Relaxed structures: KSnH

In KSnH, every K atom was replaced by Li, Na or Rb. Each began in the structure of KSnH, and the atoms and the lattice relaxed within its symmetry.

KSnH (P21/m), relaxed in PBEsol (Quantum ESPRESSO):
{"group": "P2_1/m", "cell": {"a": 5.273, "b": 4.588, "c": 7.038, "beta": 111.69}, "sites": [["H", "2e", 0.204, 0.25, 0.1238], ["K", "2e", 0.1255, 0.75, 0.2873], ["Sn", "2e", 0.4421, 0.75, 0.8573]]}

LiSnH (P21/m), relaxed in r2SCAN (VASP):
{"group": "P2_1/m", "cell": {"a": 4.677, "b": 4.397, "c": 5.374, "beta": 111.41}, "sites": [["H", "2e", 0.1541, 0.25, 0.1537], ["Li", "2e", 0.0686, 0.75, 0.2422], ["Sn", "2e", 0.4373, 0.75, 0.8016]]}

NaSnH (P21/m), relaxed in PBEsol (Quantum ESPRESSO):
{"group": "P2_1/m", "cell": {"a": 4.874, "b": 4.51, "c": 6.086, "beta": 110.38}, "sites": [["H", "2e", 0.1756, 0.25, 0.1476], ["Na", "2e", 0.1012, 0.75, 0.2783], ["Sn", "2e", 0.4401, 0.75, 0.8336]]}

RbSnH (P21/m), relaxed in PBEsol (Quantum ESPRESSO):
{"group": "P2_1/m", "cell": {"a": 5.507, "b": 4.641, "c": 7.372, "beta": 111.7}, "sites": [["H", "2e", 0.1008, 0.75, 0.8848], ["Rb", "2e", 0.1597, 0.75, 0.2899], ["Sn", "2e", 0.4199, 0.75, 0.8649]]}

RbSnH (P21/m), held on the lattice of KSnH, relaxed in r2SCAN (VASP):
{"group": "P2_1/m", "cell": {"a": 5.433, "b": 4.617, "c": 7.128, "beta": 112.2}, "sites": [["H", "2e", 0.2156, 0.25, 0.1197], ["Rb", "2e", 0.1315, 0.75, 0.294], ["Sn", "2e", 0.4449, 0.75, 0.8609]]}

RbSnH (P21/m), held on the lattice of KSnH, relaxed in PBEsol (Quantum ESPRESSO):
{"group": "P2_1/m", "cell": {"a": 5.273, "b": 4.587, "c": 7.039, "beta": 111.69}, "sites": [["H", "2e", 0.2027, 0.25, 0.117], ["Rb", "2e", 0.134, 0.75, 0.2968], ["Sn", "2e", 0.4442, 0.75, 0.8606]]}
